Relaxed structures: P63/mmc Mg(0001) on Pm-3n Nb3Pt(100)

15 cells of Mg(0001) on 5 of Nb3Pt(100), with [25-70] along [012]; the film is strained by +3.9% and −0.1% in the plane and −0.9% along its normal. The learned potential PET-MAD placed the film on the substrate, for up to three pairs of terminations. DFT then relaxed up to 6 Å on each side of the interface, with the rest of the substrate held and the rest of the film rigid, and the same atoms of each slab alone.

The interface (Mg75Nb75Pt25), relaxed in r2SCAN+rVV10:
175
Lattice="5.1591 10.3182 0 -10.3182 5.1591 0 0 0 38.4" pbc="T T F"
Nb -0.014 2.563 7.208
Nb -5.173 7.723 7.208
Nb -0.014 7.723 7.208
Nb -5.173 12.882 7.208
Nb -0.014 12.882 7.208
Pt -5.163 5.148 8.306
Pt -0.004 5.148 8.306
Pt -5.163 10.307 8.306
Pt -0.004 10.307 8.306
Pt -5.163 15.466 8.306
Nb -2.588 1.307 8.415
Nb -2.583 3.851 8.409
Nb -7.747 6.466 8.415
Nb -2.588 6.466 8.415
Nb 2.571 6.466 8.415
Nb -7.742 9.01 8.409
Nb -2.583 9.01 8.409
Nb 2.576 9.01 8.409
Nb -2.588 11.625 8.415
Nb -2.583 14.169 8.409
Nb 0.001 2.571 9.634
Nb -5.158 7.73 9.634
Nb 0.001 7.73 9.634
Nb -5.158 12.889 9.634
Nb 0.001 12.889 9.634
Pt -2.576 2.578 10.929
Nb -9.027 5.154 10.871
Nb -6.446 5.157 10.876
Nb -3.867 5.154 10.871
Nb -1.287 5.157 10.876
Nb 1.292 5.154 10.871
Pt -7.735 7.737 10.929
Pt -2.576 7.737 10.929
Pt 2.583 7.737 10.929
Nb -6.446 10.316 10.876
Nb -3.867 10.313 10.871
Nb -1.287 10.316 10.876
Nb 1.292 10.313 10.871
Nb 3.872 10.316 10.876
Pt -2.576 12.896 10.929
Nb -5.155 2.58 12.224
Nb 0.005 2.58 12.224
Nb -5.155 7.739 12.224
Nb 0.005 7.739 12.224
Nb -5.155 12.898 12.224
Pt 0 0 13.473
Nb -2.58 1.29 13.473
Nb -7.739 3.869 13.473
Nb -2.58 3.869 13.473
Pt -5.159 5.159 13.473
Pt 0 5.159 13.473
Nb -7.739 6.449 13.473
Nb -2.58 6.449 13.473
Nb 2.58 6.449 13.473
Nb -7.739 9.028 13.473
Nb -2.579 9.028 13.473
Nb 2.58 9.028 13.473
Pt -5.159 10.318 13.473
Pt 0 10.318 13.473
Nb -2.579 11.608 13.473
Nb -5.153 2.577 14.813
Nb -5.163 7.74 14.816
Nb -0.002 7.74 14.801
Nb -5.151 12.893 14.809
Nb 0.001 2.581 14.852
Pt -2.564 2.595 16.009
Nb -6.465 5.149 15.975
Nb -3.856 5.171 15.978
Nb 1.281 5.162 16.037
Pt -7.757 7.718 16.015
Pt -2.582 7.734 16.033
Pt 2.594 7.746 15.996
Nb -6.446 10.301 16.021
Nb 1.294 10.323 16.032
Nb 3.881 10.322 16.026
Pt -2.576 12.911 16.039
Nb -9.023 5.16 16.057
Nb -1.294 5.153 16.077
Nb -3.854 10.329 16.084
Nb -1.293 10.313 16.105
Nb -0.059 7.749 17.412
Nb -5.096 12.867 17.431
Nb -5.101 7.783 17.457
Nb -0.047 12.834 17.453
Nb -0.001 2.603 17.582
Pt -5.17 5.152 18.352
Nb 2.455 6.481 18.431
Nb -7.649 9.084 18.406
Nb 2.509 11.53 18.393
Nb -2.635 3.817 18.495
Nb -7.697 6.508 18.505
Nb 2.677 8.954 18.463
Nb -7.721 3.909 18.577
Pt -10.282 5.182 18.583
Nb -2.587 6.423 18.58
Nb -2.637 9.011 18.613
Nb -2.483 11.627 18.61
Pt -0.04 5.132 18.663
Pt 0.077 10.214 18.69
Pt -5.196 10.402 18.65
Mg 0.127 7.373 20.319
Mg -5.197 13.392 20.343
Mg 0.645 12.563 20.427
Mg -5.792 8.1 20.451
Mg -0.97 1.653 20.643
Mg 1.192 3.755 20.835
Mg -4.96 5.176 20.928
Mg -3.983 10.558 21.041
Mg -6.953 11.023 21.043
Mg -1.692 4.814 21.052
Mg -8.55 5.596 21.11
Mg 1.962 9.802 21.081
Mg -1.098 10.129 21.076
Mg -2.917 7.615 21.277
Mg -2.209 13.082 21.298
Mg -2.316 2.707 23.389
Mg -6.42 6.481 23.428
Mg 1.918 7.552 23.396
Mg 3.978 9.962 23.416
Mg 0.757 2.069 23.506
Mg -5.374 3.389 23.509
Mg -5.325 12.033 23.475
Mg -0.113 5.151 23.555
Mg -3.295 5.765 23.61
Mg -1.124 8.19 23.557
Mg -4.384 8.868 23.576
Mg -7.414 9.517 23.566
Mg 0.784 10.692 23.611
Mg -2.301 11.244 23.671
Mg -3.331 14.417 23.7
Mg -0.948 1.426 26.092
Mg -4.043 2.114 26.092
Mg 1.116 3.834 26.092
Mg -1.98 4.522 26.092
Mg -5.075 5.21 26.092
Mg -8.17 5.897 26.092
Mg 0.084 6.929 26.092
Mg -3.011 7.617 26.092
Mg -6.107 8.305 26.092
Mg 2.148 9.337 26.092
Mg -0.948 10.025 26.092
Mg -4.043 10.713 26.092
Mg -7.139 11.401 26.092
Mg -1.98 13.12 26.092
Mg -5.075 13.808 26.092
Mg 0.822 2.016 28.665
Mg -2.273 2.704 28.665
Mg -5.369 3.392 28.665
Mg -0.21 5.111 28.665
Mg -3.305 5.799 28.665
Mg -6.401 6.487 28.665
Mg 1.854 7.519 28.665
Mg -1.241 8.207 28.665
Mg -4.337 8.895 28.665
Mg -7.432 9.582 28.665
Mg 3.918 9.926 28.665
Mg 0.822 10.614 28.665
Mg -2.273 11.302 28.665
Mg -5.369 11.99 28.665
Mg -3.305 14.398 28.665
Mg -0.945 1.427 31.255
Mg -4.041 2.115 31.255
Mg 1.118 3.835 31.255
Mg -1.977 4.523 31.255
Mg -5.073 5.21 31.255
Mg -8.168 5.898 31.255
Mg 0.086 6.93 31.255
Mg -3.009 7.618 31.255
Mg -6.104 8.306 31.255
Mg 2.15 9.338 31.255
Mg -0.945 10.026 31.255
Mg -4.041 10.714 31.255
Mg -7.136 11.401 31.255
Mg -1.977 13.121 31.255
Mg -5.073 13.809 31.255

The strained slab of P63/mmc Mg(0001) alone (Mg75), relaxed in r2SCAN+rVV10:
75
Lattice="5.1591 10.3182 0 -10.3182 5.1591 0 0 0 24" pbc="T T F"
Mg -0.938 1.44 6.839
Mg -4.033 2.127 6.841
Mg 1.125 3.849 6.841
Mg -1.973 4.538 6.844
Mg -5.067 5.223 6.842
Mg -8.162 5.913 6.839
Mg 0.092 6.943 6.844
Mg -3.004 7.631 6.841
Mg -6.099 8.321 6.839
Mg 2.154 9.353 6.842
Mg -0.94 10.04 6.844
Mg -4.038 10.728 6.843
Mg -7.133 11.414 6.84
Mg -1.971 13.135 6.841
Mg -5.069 13.822 6.844
Mg 0.84 2.036 9.431
Mg -2.258 2.721 9.43
Mg -5.349 3.409 9.432
Mg -0.194 5.129 9.432
Mg -3.288 5.82 9.431
Mg -6.383 6.508 9.429
Mg 1.872 7.537 9.429
Mg -1.224 8.225 9.431
Mg -4.32 8.915 9.43
Mg -7.416 9.604 9.429
Mg 3.934 9.947 9.431
Mg 0.837 10.632 9.432
Mg -2.258 11.324 9.431
Mg -5.352 12.009 9.43
Mg -3.286 14.419 9.429
Mg -0.943 1.438 11.998
Mg -4.039 2.126 11.998
Mg 1.12 3.846 11.998
Mg -1.975 4.534 11.998
Mg -5.071 5.221 11.998
Mg -8.166 5.909 11.998
Mg 0.089 6.941 11.998
Mg -3.007 7.629 11.998
Mg -6.102 8.317 11.998
Mg 2.152 9.349 11.998
Mg -0.943 10.037 11.998
Mg -4.039 10.725 11.998
Mg -7.134 11.412 11.998
Mg -1.975 13.132 11.998
Mg -5.071 13.82 11.998
Mg 0.827 2.028 14.571
Mg -2.269 2.715 14.571
Mg -5.364 3.403 14.571
Mg -0.205 5.123 14.571
Mg -3.301 5.811 14.571
Mg -6.396 6.499 14.571
Mg 1.859 7.531 14.571
Mg -1.237 8.219 14.571
Mg -4.332 8.906 14.571
Mg -7.428 9.594 14.571
Mg 3.922 9.938 14.571
Mg 0.827 10.626 14.571
Mg -2.269 11.314 14.571
Mg -5.364 12.002 14.571
Mg -3.301 14.409 14.571
Mg -0.941 1.439 17.161
Mg -4.036 2.127 17.161
Mg 1.123 3.847 17.161
Mg -1.973 4.535 17.161
Mg -5.068 5.222 17.161
Mg -8.164 5.91 17.161
Mg 0.091 6.942 17.161
Mg -3.005 7.63 17.161
Mg -6.1 8.318 17.161
Mg 2.155 9.35 17.161
Mg -0.941 10.037 17.161
Mg -4.036 10.725 17.161
Mg -7.132 11.413 17.161
Mg -1.973 13.133 17.161
Mg -5.068 13.821 17.161

The interface (Mg75Nb75Pt25), relaxed in r2SCAN+rVV10:
175
Lattice="5.1591 10.3182 0 -10.3182 5.1591 0 0 0 38.4" pbc="T T F"
Nb -9.054 5.174 7.6
Nb -6.424 5.176 7.601
Nb -3.895 5.174 7.6
Nb -1.265 5.176 7.601
Nb 1.264 5.174 7.6
Nb -6.424 10.335 7.601
Nb -3.895 10.333 7.6
Nb -1.265 10.335 7.601
Nb 1.264 10.334 7.6
Nb 3.894 10.335 7.601
Pt -2.59 2.593 7.652
Pt -7.749 7.752 7.652
Pt -2.59 7.752 7.652
Pt 2.569 7.752 7.652
Pt -2.59 12.912 7.652
Nb -5.167 2.59 8.602
Nb -0.007 2.59 8.602
Nb -5.167 7.749 8.602
Nb -0.007 7.749 8.602
Nb -5.167 12.908 8.602
Pt -0.002 0.004 10.083
Nb -2.584 1.294 10.079
Nb -7.744 3.88 10.078
Nb -2.585 3.88 10.078
Pt -5.161 5.163 10.083
Pt -0.002 5.163 10.083
Nb -7.743 6.453 10.079
Nb -2.584 6.453 10.079
Nb 2.575 6.453 10.079
Nb -7.744 9.039 10.078
Nb -2.585 9.039 10.078
Nb 2.574 9.039 10.078
Pt -5.161 10.322 10.083
Pt -0.002 10.322 10.083
Nb -2.584 11.612 10.079
Nb -5.163 2.582 11.263
Nb -0.004 2.582 11.263
Nb -5.163 7.741 11.263
Nb -0.004 7.741 11.263
Nb -5.163 12.9 11.263
Pt -2.58 2.579 12.61
Nb -9.028 5.159 12.61
Nb -6.449 5.159 12.61
Nb -3.869 5.159 12.61
Nb -1.29 5.159 12.61
Nb 1.29 5.159 12.61
Pt -7.739 7.739 12.61
Pt -2.58 7.739 12.61
Pt 2.579 7.739 12.61
Nb -6.449 10.318 12.61
Nb -3.869 10.318 12.61
Nb -1.29 10.318 12.61
Nb 1.29 10.318 12.61
Nb 3.869 10.318 12.61
Pt -2.579 12.898 12.61
Nb -5.152 2.587 13.851
Nb -0.002 2.575 13.868
Nb -5.164 7.735 13.867
Nb 0.006 7.727 13.857
Nb -5.169 12.911 13.868
Nb -2.582 11.602 15.145
Pt -0.002 0.002 15.196
Nb -2.581 3.876 15.211
Pt -0.003 5.15 15.175
Pt -5.163 5.162 15.18
Nb -7.74 6.44 15.216
Nb -2.578 6.446 15.212
Nb 2.569 6.44 15.228
Nb -7.741 9.029 15.227
Nb -2.586 9.034 15.157
Nb 2.588 9.035 15.241
Pt -5.18 10.316 15.168
Pt 0.019 10.319 15.152
Nb 2.585 11.603 15.224
Nb -2.593 14.19 15.202
Nb -5.145 2.585 16.407
Nb -0.002 2.576 16.444
Nb -5.187 7.731 16.444
Nb 0.012 7.75 16.424
Nb -5.18 12.887 16.444
Nb -1.3 10.32 17.629
Pt -2.574 2.623 17.725
Pt -7.762 7.688 17.732
Pt -2.587 7.796 17.685
Nb -3.857 10.32 17.653
Pt -2.577 12.839 17.669
Nb -9.068 5.083 17.799
Nb -6.446 5.092 17.769
Nb 1.302 5.138 17.753
Nb -3.879 5.233 17.778
Nb -1.264 5.231 17.761
Pt 2.572 7.729 17.758
Nb -6.359 10.3 17.847
Nb 1.2 10.346 17.83
Nb 3.856 10.325 17.803
Nb -5.13 2.604 18.893
Nb -0.031 2.578 18.945
Nb 0.04 7.759 18.922
Nb -5.191 12.861 18.945
Nb -5.214 7.727 18.951
Mg -7.721 8.869 20.219
Mg -2.669 1.419 20.295
Mg -2.543 4.123 20.294
Mg -7.803 6.19 20.269
Mg -2.562 7.178 20.338
Mg 2.373 9.035 20.296
Mg -2.576 13.418 20.318
Mg 0.106 5.266 20.445
Mg 2.863 6.407 20.383
Mg -5.172 5.217 20.494
Mg -4.376 10.237 20.513
Mg -0.719 10.28 20.504
Mg 5.096 10.213 20.554
Mg -5.103 2.577 21.747
Mg -0.193 2.759 21.803
Mg 0.2 7.7 21.998
Mg -5.678 7.825 22.258
Mg -4.269 13.853 23.035
Mg 2.088 4.793 23.115
Mg -3.752 5.69 23.112
Mg -2.623 8.692 23.084
Mg -2.188 11.684 23.103
Mg -2.795 2.813 23.248
Mg -6.541 4.61 23.21
Mg 3.007 7.856 23.158
Mg 0.738 10.313 23.217
Mg 3.836 10.707 23.239
Mg -0.995 5.311 23.265
Mg -8.527 6.697 23.298
Mg -5.16 10.817 23.273
Mg -0.217 1.983 25.737
Mg -5.72 3.015 25.737
Mg -2.625 4.047 25.737
Mg -8.128 5.079 25.737
Mg 0.471 5.079 25.737
Mg -5.032 6.111 25.737
Mg -1.937 7.142 25.737
Mg -7.44 8.174 25.737
Mg 1.159 8.174 25.737
Mg -4.345 9.206 25.737
Mg 4.254 9.206 25.737
Mg -1.249 10.238 25.737
Mg -6.752 11.27 25.737
Mg 1.846 11.27 25.737
Mg -3.657 12.302 25.737
Mg -3.902 2.721 28.31
Mg -0.807 3.753 28.31
Mg -6.31 4.785 28.31
Mg 2.289 4.785 28.31
Mg -3.214 5.817 28.31
Mg -8.717 6.849 28.31
Mg -0.119 6.849 28.31
Mg -5.622 7.881 28.31
Mg 2.977 7.88 28.31
Mg -2.526 8.912 28.31
Mg 0.569 9.944 28.31
Mg -4.934 10.976 28.31
Mg 3.665 10.976 28.31
Mg -1.839 12.008 28.31
Mg -4.246 14.071 28.31
Mg -0.218 1.986 30.9
Mg -5.721 3.017 30.9
Mg -2.626 4.049 30.9
Mg -8.129 5.081 30.9
Mg 0.47 5.081 30.9
Mg -5.033 6.113 30.9
Mg -1.938 7.145 30.9
Mg -7.441 8.177 30.9
Mg 1.158 8.177 30.9
Mg -4.345 9.208 30.9
Mg 4.253 9.208 30.9
Mg -1.25 10.24 30.9
Mg -6.753 11.272 30.9
Mg 1.845 11.272 30.9
Mg -3.658 12.304 30.9
